Relaxed structures from a DFT study of these cases:
- tetraisopropoxohafnium adsorbed on Cu2O(100) with 5.6 bridging OH per nm² (a model of copper's native oxide)
- the reaction O-H* + Hf(OiPr)4 → O-Hf(OiPr)3* + iPrOH (Hf(OiPr)4 = tetraisopropoxohafnium) on Cu2O(100) with 5.6 bridging OH per nm² (a model of copper's native oxide)
- the reaction Hf(OiPr)4 → Hf(OiPr)3* + OiPr* (with further changes of bonds; Hf(OiPr)4 = tetraisopropoxohafnium) on Cu2O(100) with 5.6 bridging OH per nm² (a model of copper's native oxide)

They can include metastable forms and reference structures, such as a clean host or a free molecule. Learned potentials proposed many of the starting structures, and made any amorphous part.

A slab (C12Cu64H44HfO44), relaxed in r2SCAN+rVV10 with the first 56 atoms held:
165
Lattice="11.9648 0 0 0 11.9648 0 0 0 32.5" pbc="T T F"
H 2.984 0.804 6.008
H 8.967 0.816 6.012
H 5.975 3.802 6.002
H 11.955 3.81 6.005
H 2.991 6.791 6.003
H 8.97 6.787 6
H -0.001 9.783 6.015
H 5.982 9.79 6.003
O 5.976 2.989 6.521
O 11.957 2.994 6.521
O 2.989 5.976 6.522
O 8.971 5.975 6.521
O 5.98 8.975 6.521
O 11.962 8.967 6.53
O 2.984 11.954 6.526
O 8.966 11.963 6.525
Cu 1.565 0.014 7.71
Cu 4.402 0.014 7.711
Cu 7.549 0.019 7.712
Cu 10.384 0.017 7.71
Cu 1.411 3.013 7.706
Cu 4.558 3.011 7.706
Cu 7.394 3.013 7.707
Cu 10.54 3.014 7.707
Cu 1.57 6.001 7.706
Cu 4.406 5.999 7.708
Cu 7.552 5.999 7.706
Cu 10.388 6.001 7.708
Cu 1.416 8.988 7.714
Cu 4.563 8.997 7.706
Cu 7.397 8.995 7.708
Cu 10.542 8.988 7.713
O 5.975 0.001 8.656
O 2.984 2.988 8.651
O 8.967 2.99 8.653
O 5.98 5.982 8.652
O 11.962 5.983 8.652
O 2.992 8.972 8.655
O 8.968 8.971 8.656
O 11.957 11.963 8.655
Cu 2.983 1.487 9.714
Cu 5.978 1.505 9.71
Cu 8.969 1.488 9.714
Cu 11.958 1.503 9.708
Cu 2.985 4.491 9.708
Cu 5.98 4.481 9.716
Cu 8.97 4.493 9.71
Cu 11.96 4.482 9.714
Cu 2.989 7.469 9.715
Cu 5.978 7.486 9.708
Cu 8.969 7.469 9.718
Cu 11.961 7.485 9.71
Cu 2.986 10.476 9.71
Cu 5.977 10.464 9.718
Cu 8.969 10.476 9.71
Cu 11.958 10.46 9.715
O 3.1 0.001 10.795
O 0.009 2.99 10.788
O 5.992 2.986 10.789
O 2.983 5.976 10.789
O 8.987 5.979 10.793
O 5.998 8.971 10.793
O 11.819 8.969 10.785
O 8.949 11.963 10.786
Cu 1.569 0.013 11.816
Cu 10.481 0.019 11.803
Cu 1.519 2.986 11.844
Cu 4.503 5.982 11.832
Cu 7.476 5.973 11.826
Cu 1.393 9.005 11.779
Cu 4.446 9.004 11.783
Cu 4.508 2.978 11.869
Cu 7.485 3.025 11.858
Cu 10.483 3.039 11.865
Cu 1.483 5.991 11.859
Cu 10.481 5.969 11.854
Cu 7.456 8.947 11.917
Cu 10.384 8.904 11.949
Cu 4.574 11.933 11.923
Cu 7.511 11.914 11.931
O 0.038 0.012 12.836
O 2.912 9.06 12.798
O 3.011 2.974 12.927
O 8.98 3.094 12.922
O 6.003 6.025 12.909
O 11.953 6.005 12.943
O 8.903 8.903 13.049
O 6.055 11.839 13.045
Cu 2.928 7.474 13.743
Cu 9.146 1.488 13.8
Cu 0.104 1.577 13.8
Cu 5.948 4.421 13.819
Cu 3.047 4.578 13.824
Cu 5.613 7.583 13.816
Cu 0.067 10.413 13.809
Cu 2.926 10.597 13.819
Cu 9.218 10.579 13.784
Cu 3.003 1.406 13.882
Cu 6.064 1.487 13.924
Cu 0.083 4.421 13.866
Cu 8.969 4.684 13.853
Cu 0.128 7.587 13.857
Cu 5.686 10.272 13.953
Cu 7.924 8.569 14.597
H 9.389 6.865 14.792
O 9.346 0.052 14.95
O 3.04 6.056 14.927
O 0.15 2.972 15.013
O 5.96 2.982 14.976
O 5.085 8.89 15.048
O 0.092 9.016 15.029
O 8.93 6.068 15.095
O 2.91 11.963 15.079
H 10.232 0.086 15.336
H 3.9 6.122 15.375
H 1.002 2.969 15.467
H 0.916 9.041 15.532
H 6.715 3.151 15.579
H 3.726 11.92 15.593
H 9.427 2.789 15.796
H 5.679 8.734 15.803
H 7.513 10.856 16.24
O 7.511 8.108 16.388
H 9.774 9.594 16.462
O 8.007 4.024 16.605
H 4.013 4.451 16.625
O 5.613 5.717 16.675
Hf 7.556 5.957 16.729
C 9.073 3.109 16.794
H 7.729 1.43 16.975
H 10.588 4.636 16.961
H 6.117 10.28 17.191
C 7.204 10.397 17.185
C 4.61 4.979 17.381
C 7.902 9.069 17.4
C 9.412 9.207 17.419
C 8.548 1.89 17.532
C 10.236 3.763 17.516
H 3.33 6.721 17.468
H 11.071 3.065 17.601
H 9.888 8.239 17.594
H 9.331 1.138 17.651
H 5.789 3.202 17.736
H 7.47 11.086 17.989
C 3.721 5.953 18.136
H 9.728 9.894 18.208
C 5.221 3.938 18.302
H 7.564 8.653 18.353
H 8.183 2.183 18.521
H 9.926 4.074 18.514
O 8.1 6.263 18.537
H 2.875 5.427 18.584
H 4.432 3.422 18.854
H 4.291 6.438 18.933
H 5.891 4.411 19.025
H 8.864 7.632 19.832
C 8.305 6.685 19.865
H 6.364 7.639 19.972
H 10.116 5.542 20.157
C 6.966 6.931 20.544
H 8.63 4.696 20.625
C 9.137 5.663 20.621
H 6.408 5.997 20.628
H 7.114 7.336 21.547
H 9.283 5.983 21.654

A slab (C9Cu64H36HfO43), relaxed in r2SCAN+rVV10 with the first 56 atoms held:
153
Lattice="11.9648 0 0 0 11.9648 0 0 0 32.5" pbc="T T F"
H 2.984 0.804 6.008
H 8.967 0.816 6.012
H 5.975 3.802 6.002
H 11.955 3.81 6.005
H 2.991 6.791 6.003
H 8.97 6.787 6
H -0.001 9.783 6.015
H 5.982 9.79 6.003
O 5.976 2.989 6.521
O 11.957 2.994 6.521
O 2.989 5.976 6.522
O 8.971 5.975 6.521
O 5.98 8.975 6.521
O 11.962 8.967 6.53
O 2.984 11.954 6.526
O 8.966 11.963 6.525
Cu 1.565 0.014 7.71
Cu 4.402 0.014 7.711
Cu 7.549 0.019 7.712
Cu 10.384 0.017 7.71
Cu 1.411 3.013 7.706
Cu 4.558 3.011 7.706
Cu 7.394 3.013 7.707
Cu 10.54 3.014 7.707
Cu 1.57 6.001 7.706
Cu 4.406 5.999 7.708
Cu 7.552 5.999 7.706
Cu 10.388 6.001 7.708
Cu 1.416 8.988 7.714
Cu 4.563 8.997 7.706
Cu 7.397 8.995 7.708
Cu 10.542 8.988 7.713
O 5.975 0.001 8.656
O 2.984 2.988 8.651
O 8.967 2.99 8.653
O 5.98 5.982 8.652
O 11.962 5.983 8.652
O 2.992 8.972 8.655
O 8.968 8.971 8.656
O 11.957 11.963 8.655
Cu 2.983 1.487 9.714
Cu 5.978 1.505 9.71
Cu 8.969 1.488 9.714
Cu 11.958 1.503 9.708
Cu 2.985 4.491 9.708
Cu 5.98 4.481 9.716
Cu 8.97 4.493 9.71
Cu 11.96 4.482 9.714
Cu 2.989 7.469 9.715
Cu 5.978 7.486 9.708
Cu 8.969 7.469 9.718
Cu 11.961 7.485 9.71
Cu 2.986 10.476 9.71
Cu 5.977 10.464 9.718
Cu 8.969 10.476 9.71
Cu 11.958 10.46 9.715
O 5.968 2.989 10.792
O 11.959 2.989 10.786
O 3.029 5.978 10.793
O 8.969 5.979 10.794
O 0.006 8.97 10.793
O 5.971 8.97 10.788
O 2.967 11.962 10.792
O 8.96 11.963 10.787
Cu 10.458 11.959 11.849
Cu 7.462 0 11.852
Cu 1.487 2.997 11.856
Cu 4.477 2.988 11.864
Cu 7.458 3.021 11.865
Cu 10.468 3.024 11.858
Cu 1.533 5.985 11.861
Cu 4.512 5.957 11.888
Cu 7.496 5.955 11.895
Cu 10.475 5.987 11.852
Cu 1.499 8.962 11.869
Cu 4.489 8.965 11.873
Cu 7.461 8.95 11.861
Cu 10.476 8.956 11.864
Cu 1.472 11.957 11.862
Cu 4.458 11.959 11.866
O 2.981 3.006 12.928
O 8.964 3.071 12.913
O 0.02 5.991 12.905
O 8.966 8.94 12.914
O 2.997 8.961 12.941
O 5.965 11.955 12.917
O 11.941 11.951 12.93
O 6.007 5.919 12.971
Cu 9.023 1.454 13.778
Cu 9.007 10.536 13.817
Cu 2.902 1.424 13.857
Cu 5.869 1.543 13.888
Cu 0.003 1.572 13.861
Cu 0.034 4.422 13.858
Cu 5.93 4.359 13.938
Cu 2.997 4.573 13.887
Cu 9.061 4.615 13.9
Cu 3.006 7.39 13.891
Cu 9.046 7.401 13.904
Cu 6.004 7.498 13.901
Cu 0.034 7.553 13.872
Cu 0.002 10.377 13.879
Cu 5.943 10.376 13.855
Cu 2.923 10.54 13.875
O 9.029 0.022 14.917
O 2.77 0.005 15.036
O 0.011 3.001 15.04
O 5.901 8.946 15.032
O 5.765 2.933 15.09
O 2.979 5.981 15.089
O 9.108 6.011 15.118
O 0.011 8.959 15.072
H 0.833 2.988 15.547
H 3.521 0.03 15.641
H 3.804 5.975 15.591
H 9.968 6.017 15.559
H 0.841 8.97 15.565
H 6.663 9.032 15.619
H 6.513 2.833 15.713
H 4.744 10.687 16.518
H 7.925 4.359 16.593
Hf 8.247 0.434 16.657
H 10.247 3.517 16.727
H 10.016 9.459 16.752
O 6.632 11.356 16.824
H 4.748 1.226 16.939
O 7.87 2.337 16.864
C 5.333 11.139 17.333
C 8.189 3.631 17.373
C 9.679 3.727 17.636
C 4.715 0.498 17.756
C 9.768 9.393 17.815
H 8.692 9.223 17.927
H 9.94 4.728 17.989
O 9.483 11.776 17.985
H 3.676 0.365 18.069
H 5.834 9.198 18.126
H 10.296 8.528 18.225
H 9.973 3.005 18.404
H 6.289 3.788 18.383
H 11.241 10.842 18.398
C 5.398 10.136 18.471
C 10.165 10.669 18.544
H 5.274 0.92 18.596
C 7.351 3.899 18.609
H 4.4 9.927 18.861
H 7.523 4.914 18.975
H 6.013 10.532 19.284
H 7.614 3.195 19.403
C 9.867 10.597 20.031
H 8.801 10.417 20.189
H 10.428 9.785 20.498
H 10.137 11.534 20.521

A slab (C9Cu64H36HfO43), relaxed in r2SCAN+rVV10 with the first 56 atoms held:
153
Lattice="11.9648 0 0 0 11.9648 0 0 0 32.5" pbc="T T F"
H 2.984 0.804 6.008
H 8.967 0.816 6.012
H 5.975 3.802 6.002
H 11.955 3.81 6.005
H 2.991 6.791 6.003
H 8.97 6.787 6
H -0.001 9.783 6.015
H 5.982 9.79 6.003
O 5.976 2.989 6.521
O 11.957 2.994 6.521
O 2.989 5.976 6.522
O 8.971 5.975 6.521
O 5.98 8.975 6.521
O 11.962 8.967 6.53
O 2.984 11.954 6.526
O 8.966 11.963 6.525
Cu 1.565 0.014 7.71
Cu 4.402 0.014 7.711
Cu 7.549 0.019 7.712
Cu 10.384 0.017 7.71
Cu 1.411 3.013 7.706
Cu 4.558 3.011 7.706
Cu 7.394 3.013 7.707
Cu 10.54 3.014 7.707
Cu 1.57 6.001 7.706
Cu 4.406 5.999 7.708
Cu 7.552 5.999 7.706
Cu 10.388 6.001 7.708
Cu 1.416 8.988 7.714
Cu 4.563 8.997 7.706
Cu 7.397 8.995 7.708
Cu 10.542 8.988 7.713
O 5.975 0.001 8.656
O 2.984 2.988 8.651
O 8.967 2.99 8.653
O 5.98 5.982 8.652
O 11.962 5.983 8.652
O 2.992 8.972 8.655
O 8.968 8.971 8.656
O 11.957 11.963 8.655
Cu 2.983 1.487 9.714
Cu 5.978 1.505 9.71
Cu 8.969 1.488 9.714
Cu 11.958 1.503 9.708
Cu 2.985 4.491 9.708
Cu 5.98 4.481 9.716
Cu 8.97 4.493 9.71
Cu 11.96 4.482 9.714
Cu 2.989 7.469 9.715
Cu 5.978 7.486 9.708
Cu 8.969 7.469 9.718
Cu 11.961 7.485 9.71
Cu 2.986 10.476 9.71
Cu 5.977 10.464 9.718
Cu 8.969 10.476 9.71
Cu 11.958 10.46 9.715
O 5.969 2.989 10.791
O 11.961 2.989 10.786
O 3.032 5.978 10.793
O 8.962 5.979 10.793
O 0.006 8.97 10.792
O 5.969 8.97 10.79
O 2.962 11.962 10.791
O 8.966 11.963 10.786
Cu 10.47 5.984 11.848
Cu 7.464 11.96 11.846
Cu 1.489 2.995 11.857
Cu 4.478 2.986 11.863
Cu 7.46 3.016 11.864
Cu 10.472 3.018 11.861
Cu 1.533 5.984 11.858
Cu 4.513 5.963 11.891
Cu 7.492 5.959 11.898
Cu 7.461 8.948 11.862
Cu 1.496 8.963 11.873
Cu 4.487 8.964 11.875
Cu 10.477 8.954 11.864
Cu 1.471 11.957 11.867
Cu 4.456 11.952 11.86
Cu 10.461 11.959 11.854
O 2.983 3.002 12.928
O 8.966 3.058 12.913
O 0.017 5.991 12.897
O 8.967 8.934 12.913
O 2.994 8.96 12.944
O 5.965 11.945 12.908
O 11.942 11.952 12.938
O 6.005 5.932 12.977
Cu 9.013 1.44 13.779
Cu 8.985 10.53 13.815
Cu 2.918 1.42 13.86
Cu 5.87 1.536 13.874
Cu 0.015 1.582 13.855
Cu 0.04 4.427 13.857
Cu 5.941 4.363 13.931
Cu 3.002 4.571 13.883
Cu 9.051 4.602 13.899
Cu 3.009 7.389 13.894
Cu 9.034 7.391 13.9
Cu 0.02 7.546 13.872
Cu 6.012 7.51 13.912
Cu 5.952 10.376 13.861
Cu 11.962 10.36 13.862
Cu 2.933 10.537 13.882
O 8.993 0.011 14.923
O 2.81 0.004 15.044
O 0.042 3.009 15.043
O 5.907 8.957 15.047
O 5.78 2.929 15.072
O 2.986 5.977 15.087
O 9.086 5.999 15.114
O 11.944 8.951 15.071
H 0.885 3.001 15.516
H 3.578 0.028 15.628
H 3.812 5.969 15.587
H 9.941 6.006 15.565
H 0.8 8.964 15.579
H 6.659 9.039 15.648
H 6.533 2.819 15.689
H 11.622 11.617 16.177
H 7.911 4.367 16.614
H 4.847 10.714 16.55
Hf 8.301 0.438 16.692
O 7.865 2.338 16.821
H 10.238 3.533 16.751
H 4.863 1.25 16.912
O 6.724 11.327 17.011
H 0.034 1.071 17.169
C 11.948 11.943 17.169
H 0.989 11.549 17.335
C 8.171 3.618 17.375
C 5.378 11.163 17.405
C 4.764 0.548 17.746
C 9.657 3.713 17.66
O 9.674 11.94 17.946
H 3.705 0.447 17.995
H 9.91 4.704 18.046
H 10.939 10.367 18.215
C 10.977 11.465 18.234
H 5.748 9.232 18.287
H 9.945 2.968 18.408
H 6.256 3.736 18.359
H 5.277 0.984 18.608
C 7.314 3.837 18.607
C 5.303 10.187 18.565
H 4.265 10.012 18.856
H 7.481 4.835 19.018
H 7.564 3.1 19.376
H 5.844 10.586 19.426
C 11.378 11.924 19.624
H 11.43 1.049 19.657
H 0.394 11.524 19.891
H 10.651 11.588 20.364

A slab (Cu64H16O40), relaxed in r2SCAN+rVV10 with the first 56 atoms held:
120
Lattice="11.9648 0 0 0 11.9648 0 0 0 32.5" pbc="T T F"
H 2.984 0.804 6.008
H 8.967 0.816 6.012
H 5.975 3.802 6.002
H 11.955 3.81 6.005
H 2.991 6.791 6.003
H 8.97 6.787 6
H -0.001 9.783 6.015
H 5.982 9.79 6.003
O 5.976 2.989 6.521
O 11.957 2.994 6.521
O 2.989 5.976 6.522
O 8.971 5.975 6.521
O 5.98 8.975 6.521
O 11.962 8.967 6.53
O 2.984 11.954 6.526
O 8.966 11.963 6.525
Cu 1.565 0.014 7.71
Cu 4.402 0.014 7.711
Cu 7.549 0.019 7.712
Cu 10.384 0.017 7.71
Cu 1.411 3.013 7.706
Cu 4.558 3.011 7.706
Cu 7.394 3.013 7.707
Cu 10.54 3.014 7.707
Cu 1.57 6.001 7.706
Cu 4.406 5.999 7.708
Cu 7.552 5.999 7.706
Cu 10.388 6.001 7.708
Cu 1.416 8.988 7.714
Cu 4.563 8.997 7.706
Cu 7.397 8.995 7.708
Cu 10.542 8.988 7.713
O 5.975 0.001 8.656
O 2.984 2.988 8.651
O 8.967 2.99 8.653
O 5.98 5.982 8.652
O 11.962 5.983 8.652
O 2.992 8.972 8.655
O 8.968 8.971 8.656
O 11.957 11.963 8.655
Cu 2.983 1.487 9.714
Cu 5.978 1.505 9.71
Cu 8.969 1.488 9.714
Cu 11.958 1.503 9.708
Cu 2.985 4.491 9.708
Cu 5.98 4.481 9.716
Cu 8.97 4.493 9.71
Cu 11.96 4.482 9.714
Cu 2.989 7.469 9.715
Cu 5.978 7.486 9.708
Cu 8.969 7.469 9.718
Cu 11.961 7.485 9.71
Cu 2.986 10.476 9.71
Cu 5.977 10.464 9.718
Cu 8.969 10.476 9.71
Cu 11.958 10.46 9.715
O 0.008 2.99 10.788
O 5.979 2.99 10.79
O 2.979 5.977 10.79
O 8.963 5.978 10.792
O 5.983 8.97 10.79
O 11.946 8.97 10.794
O 2.992 11.962 10.791
O 8.967 11.962 10.789
Cu 1.501 2.989 11.861
Cu 4.494 2.99 11.873
Cu 7.474 2.984 11.861
Cu 10.483 2.984 11.861
Cu 1.484 5.978 11.861
Cu 4.467 5.969 11.867
Cu 7.471 5.97 11.866
Cu 10.451 5.978 11.872
Cu 1.479 8.979 11.86
Cu 4.487 8.966 11.859
Cu 7.466 8.964 11.876
Cu 10.458 8.968 11.874
Cu 1.502 11.962 11.867
Cu 4.487 11.961 11.861
Cu 7.483 11.951 11.871
Cu 10.46 11.959 11.86
O 2.995 2.996 12.935
O 8.981 2.981 12.916
O 5.968 5.956 12.924
O 11.952 5.98 12.934
O 2.982 8.983 12.918
O 8.962 8.967 12.942
O 5.983 11.947 12.931
O 11.962 11.961 12.92
Cu 3 1.416 13.87
Cu 8.984 1.416 13.874
Cu 0.001 1.571 13.865
Cu 5.996 1.553 13.879
Cu 0.015 4.405 13.881
Cu 5.982 4.39 13.879
Cu 8.979 4.546 13.871
Cu 2.954 4.573 13.876
Cu 2.941 7.413 13.868
Cu 8.96 7.391 13.883
Cu 5.966 7.528 13.869
Cu 0.002 7.555 13.88
Cu 5.952 10.378 13.883
Cu 11.949 10.388 13.865
Cu 8.971 10.541 13.886
Cu 3.016 10.55 13.877
O 5.994 8.948 15.047
O 2.982 0.003 15.066
O 8.93 0.003 15.058
O 5.939 2.97 15.059
O 11.959 2.982 15.064
O 2.939 5.998 15.059
O 8.917 5.961 15.051
O 11.933 8.977 15.063
H 2.102 5.992 15.539
H 3.799 0.031 15.578
H 0.815 2.952 15.57
H 6.731 2.98 15.611
H 9.7 5.968 15.614
H 5.205 8.919 15.6
H 0.784 9.007 15.578
H 9.719 11.962 15.613

A slab (C12Cu64H44HfO44), relaxed in r2SCAN+rVV10 with the first 56 atoms held:
165
Lattice="11.9648 0 0 0 11.9648 0 0 0 32.5" pbc="T T F"
H 2.984 0.804 6.008
H 8.967 0.816 6.012
H 5.975 3.802 6.002
H 11.955 3.81 6.005
H 2.991 6.791 6.003
H 8.97 6.787 6
H -0.001 9.783 6.015
H 5.982 9.79 6.003
O 5.976 2.989 6.521
O 11.957 2.994 6.521
O 2.989 5.976 6.522
O 8.971 5.975 6.521
O 5.98 8.975 6.521
O 11.962 8.967 6.53
O 2.984 11.954 6.526
O 8.966 11.963 6.525
Cu 1.565 0.014 7.71
Cu 4.402 0.014 7.711
Cu 7.549 0.019 7.712
Cu 10.384 0.017 7.71
Cu 1.411 3.013 7.706
Cu 4.558 3.011 7.706
Cu 7.394 3.013 7.707
Cu 10.54 3.014 7.707
Cu 1.57 6.001 7.706
Cu 4.406 5.999 7.708
Cu 7.552 5.999 7.706
Cu 10.388 6.001 7.708
Cu 1.416 8.988 7.714
Cu 4.563 8.997 7.706
Cu 7.397 8.995 7.708
Cu 10.542 8.988 7.713
O 5.975 0.001 8.656
O 2.984 2.988 8.651
O 8.967 2.99 8.653
O 5.98 5.982 8.652
O 11.962 5.983 8.652
O 2.992 8.972 8.655
O 8.968 8.971 8.656
O 11.957 11.963 8.655
Cu 2.983 1.487 9.714
Cu 5.978 1.505 9.71
Cu 8.969 1.488 9.714
Cu 11.958 1.503 9.708
Cu 2.985 4.491 9.708
Cu 5.98 4.481 9.716
Cu 8.97 4.493 9.71
Cu 11.96 4.482 9.714
Cu 2.989 7.469 9.715
Cu 5.978 7.486 9.708
Cu 8.969 7.469 9.718
Cu 11.961 7.485 9.71
Cu 2.986 10.476 9.71
Cu 5.977 10.464 9.718
Cu 8.969 10.476 9.71
Cu 11.958 10.46 9.715
O 0 2.991 10.792
O 5.96 2.99 10.793
O 2.977 5.975 10.8
O 8.984 5.977 10.799
O 6.063 8.971 10.782
O 11.886 8.97 10.774
O 2.984 11.961 10.789
O 8.957 11.962 10.795
Cu 4.476 5.95 11.846
Cu 1.465 5.969 11.828
Cu 1.424 8.923 11.812
Cu 4.536 8.989 11.793
Cu 1.488 0.011 11.856
Cu 7.473 0.024 11.882
Cu 10.457 0.014 11.859
Cu 1.471 2.959 11.899
Cu 4.476 2.951 11.883
Cu 7.45 2.981 11.87
Cu 10.467 2.991 11.863
Cu 7.476 5.944 11.853
Cu 10.473 5.961 11.88
Cu 7.543 8.957 11.873
Cu 10.443 8.964 11.898
Cu 4.474 11.958 11.872
O 2.978 8.988 12.756
O 5.968 0.028 12.943
O 11.958 0.038 12.924
O 2.977 2.874 12.95
O 8.958 2.978 12.921
O 5.965 5.942 12.904
O 0.015 5.969 12.94
O 8.994 8.958 13.013
Cu 6.209 7.548 13.788
Cu 11.903 7.565 13.85
Cu 6.252 10.413 13.83
Cu 2.853 10.535 13.764
Cu 3.018 1.317 13.948
Cu 9.04 1.428 13.902
Cu 6.019 1.595 13.91
Cu 11.931 1.594 13.901
Cu 6.024 4.394 13.886
Cu 11.953 4.386 13.873
Cu 8.968 4.528 13.904
Cu 9.043 7.346 13.908
Cu -0.001 10.417 13.857
Cu 9.086 10.575 13.891
Cu 3.157 4.148 14.24
Cu 3.604 8.09 14.209
O 6.54 8.982 14.998
O 11.913 8.989 15.032
O 9.09 0.018 15.097
O 0.001 3.001 15.104
O 6.146 3.008 15.103
O 9.05 5.929 15.104
O 2.854 11.834 15.073
H 7.465 8.933 15.288
H 0.766 8.976 15.547
H 9.931 0.011 15.571
H 11.139 3.038 15.601
H 8.249 5.967 15.644
H 5.373 3.038 15.682
O 4.248 7.399 15.737
H 3.599 11.568 15.651
O 3.37 5.1 15.807
H 3.762 6.087 15.796
H 6.147 0.192 15.93
H 0.858 6.008 15.877
O 4.956 10.647 16.653
H 1.967 3.961 16.751
C 1.37 6.022 16.845
C 2.43 4.94 16.906
Hf 5.223 8.663 16.895
C 5.785 11.772 16.903
H 4.12 1.204 16.972
H 1.83 7.003 16.986
H 9.544 7.829 17.021
H 7.595 10.628 17.216
O 6.939 7.915 17.431
C 4.979 0.907 17.581
H 0.619 5.872 17.624
C 7.001 11.387 17.729
H 5.607 1.785 17.75
H 7.646 0.287 17.894
H 1.667 9.196 17.928
H 7.938 6.287 18.139
C 9.244 7.984 18.061
H 3.981 4.186 18.203
C 3.212 4.961 18.204
H 3.688 5.935 18.344
C 7.878 7.371 18.33
H 9.217 9.059 18.26
H 2.64 10.624 18.312
H 4.605 0.556 18.546
O 4.162 8.452 18.501
H 10.004 7.535 18.703
C 2.155 9.742 18.739
H 6.687 10.993 18.701
H 2.545 4.782 19.05
C 3.189 8.86 19.426
H 1.385 10.067 19.441
C 7.422 7.584 19.763
H 2.687 7.958 19.809
H 6.428 7.159 19.914
H 7.37 8.655 19.98
H 4.356 10.48 20.229
H 8.116 7.121 20.467
C 3.859 9.574 20.589
H 4.609 8.93 21.048
H 3.129 9.858 21.35
